Relaxed structures: I4/mmm Hf3Te2(001) on P4/nmm LaOBr(001)

5 cells of Hf3Te2(001) on 4 of LaOBr(001), with [120] along [100]; the film is strained by +0.7% and +0.7% in the plane and −0.2% along its normal. The learned potential PET-MAD placed the film on the substrate, for up to three pairs of terminations. DFT then relaxed up to 6 Å on each side of the interface, with the rest of the substrate held and the rest of the film rigid, and the same atoms of each slab alone.

The interface (24 Br, 30 Hf, 24 La, 24 O and 20 Te atoms), relaxed in r2SCAN+rVV10:
122
Lattice="8.2866 0 0 0 8.2866 0 0 0 51.84" pbc="T T F"
Br 2.07 0.003 6.502
Br 6.214 0.003 6.502
Br 2.07 4.146 6.502
Br 6.214 4.146 6.502
La 0.003 2.072 8.09
La 4.147 2.072 8.09
La 0.003 6.215 8.09
La 4.147 6.215 8.09
O 0.007 0.002 9.287
O 4.15 0.002 9.287
O 2.076 2.072 9.284
O 6.22 2.072 9.284
O 0.007 4.145 9.287
O 4.15 4.145 9.287
O 2.076 6.216 9.284
O 6.22 6.216 9.284
La 2.073 0.003 10.487
La 6.216 0.003 10.487
La 2.073 4.146 10.487
La 6.216 4.146 10.487
Br 0 2.072 11.979
Br 4.143 2.072 11.979
Br 0 6.215 11.979
Br 4.143 6.215 11.979
Br 2.072 0 14.004
Br 6.215 0 14.004
Br 2.072 4.143 14.004
Br 6.215 4.143 14.004
La 0 2.072 15.497
La 4.143 2.072 15.497
La 0 6.215 15.497
La 4.143 6.215 15.497
O 0 0 16.692
O 4.143 0 16.692
O 2.072 2.072 16.692
O 6.215 2.072 16.692
O 0 4.143 16.692
O 4.143 4.143 16.692
O 2.072 6.215 16.692
O 6.215 6.215 16.692
La 2.072 0 17.886
La 6.215 0 17.886
La 2.072 4.143 17.886
La 6.215 4.143 17.886
Br 0 2.072 19.38
Br 4.143 2.072 19.38
Br 0 6.215 19.38
Br 4.143 6.215 19.38
Br 2.072 0 21.405
Br 6.215 0 21.405
Br 2.072 4.143 21.405
Br 6.215 4.143 21.405
La 0.001 2.074 22.889
La 4.145 2.072 22.886
La 4.143 6.214 22.886
La 8.284 6.216 22.889
O 0.001 0.004 24.084
O 2.078 2.071 24.084
O 6.218 2.072 24.083
O 0 4.148 24.081
O 4.144 4.139 24.083
O 2.069 6.216 24.085
O 6.209 6.216 24.082
O 4.142 8.283 24.085
La 2.074 0.001 25.27
La 6.214 0.001 25.269
La 2.073 4.144 25.27
La 6.214 4.144 25.274
Br 0.035 2.117 26.829
Br 8.238 6.243 26.829
Br 4.19 2.041 26.851
Br 4.111 6.171 26.851
Te 7.761 1.033 30.319
Te 2.781 2.708 30.306
Te 6.112 4.36 30.266
Te 1.15 6.017 30.32
Te 4.453 7.687 30.309
Hf 1.966 0.22 31.63
Hf 5.276 1.883 31.622
Hf 0.301 3.531 31.624
Hf 3.633 5.191 31.622
Hf 6.938 6.837 31.625
Hf 7.762 1.042 33.312
Hf 2.79 2.708 33.308
Hf 6.109 4.359 33.3
Hf 1.142 6.016 33.312
Hf 4.454 7.679 33.309
Hf 1.965 0.218 35.008
Hf 5.28 1.875 35.008
Hf 0.308 3.533 35.008
Hf 3.623 5.19 35.008
Hf 6.937 6.847 35.008
Te 7.763 1.045 36.316
Te 2.791 2.702 36.316
Te 6.106 4.36 36.316
Te 1.134 6.017 36.316
Te 4.449 7.674 36.316
Te 1.963 0.216 39.409
Te 5.277 1.873 39.409
Te 0.305 3.531 39.409
Te 3.62 5.188 39.409
Te 6.934 6.845 39.409
Hf 7.766 1.045 40.717
Hf 2.795 2.702 40.717
Hf 6.109 4.36 40.717
Hf 1.137 6.017 40.717
Hf 4.452 7.674 40.717
Hf 1.966 0.215 42.407
Hf 5.281 1.873 42.407
Hf 0.309 3.53 42.407
Hf 3.624 5.187 42.407
Hf 6.938 6.845 42.407
Hf 7.768 1.045 44.083
Hf 2.796 2.702 44.083
Hf 6.111 4.36 44.083
Hf 1.139 6.017 44.083
Hf 4.453 7.674 44.083
Te 1.968 0.215 45.397
Te 5.282 1.872 45.397
Te 0.31 3.53 45.397
Te 3.625 5.187 45.397
Te 6.94 6.844 45.397

The strained slab of I4/mmm Hf3Te2(001) alone (30 Hf and 20 Te atoms), relaxed in r2SCAN+rVV10:
50
Lattice="8.2866 0 0 0 8.2866 0 0 0 28.8" pbc="T T F"
Te 7.763 1.048 6.839
Te 2.791 2.705 6.839
Te 6.106 4.363 6.839
Te 1.134 6.02 6.839
Te 4.449 7.678 6.839
Hf 1.963 0.219 8.164
Hf 5.277 1.877 8.164
Hf 0.305 3.534 8.164
Hf 3.62 5.191 8.164
Hf 6.934 6.849 8.164
Hf 7.763 1.047 9.846
Hf 2.791 2.705 9.846
Hf 6.105 4.362 9.846
Hf 1.133 6.02 9.846
Hf 4.448 7.677 9.846
Hf 1.962 0.22 11.547
Hf 5.277 1.877 11.547
Hf 0.305 3.534 11.547
Hf 3.62 5.191 11.547
Hf 6.934 6.849 11.547
Te 7.76 1.047 12.855
Te 2.788 2.704 12.855
Te 6.103 4.361 12.855
Te 1.131 6.019 12.855
Te 4.445 7.676 12.855
Te 1.959 0.218 15.947
Te 5.274 1.875 15.947
Te 0.302 3.532 15.947
Te 3.617 5.19 15.947
Te 6.931 6.847 15.947
Hf 7.763 1.047 17.256
Hf 2.791 2.704 17.256
Hf 6.106 4.361 17.256
Hf 1.134 6.019 17.256
Hf 4.449 7.676 17.256
Hf 1.963 0.217 18.945
Hf 5.278 1.874 18.945
Hf 0.306 3.531 18.945
Hf 3.621 5.189 18.945
Hf 6.935 6.846 18.945
Hf 7.765 1.046 20.621
Hf 2.793 2.704 20.621
Hf 6.107 4.361 20.621
Hf 1.135 6.018 20.621
Hf 4.45 7.676 20.621
Te 1.965 0.217 21.935
Te 5.279 1.874 21.935
Te 0.307 3.531 21.935
Te 3.622 5.188 21.935
Te 6.937 6.846 21.935
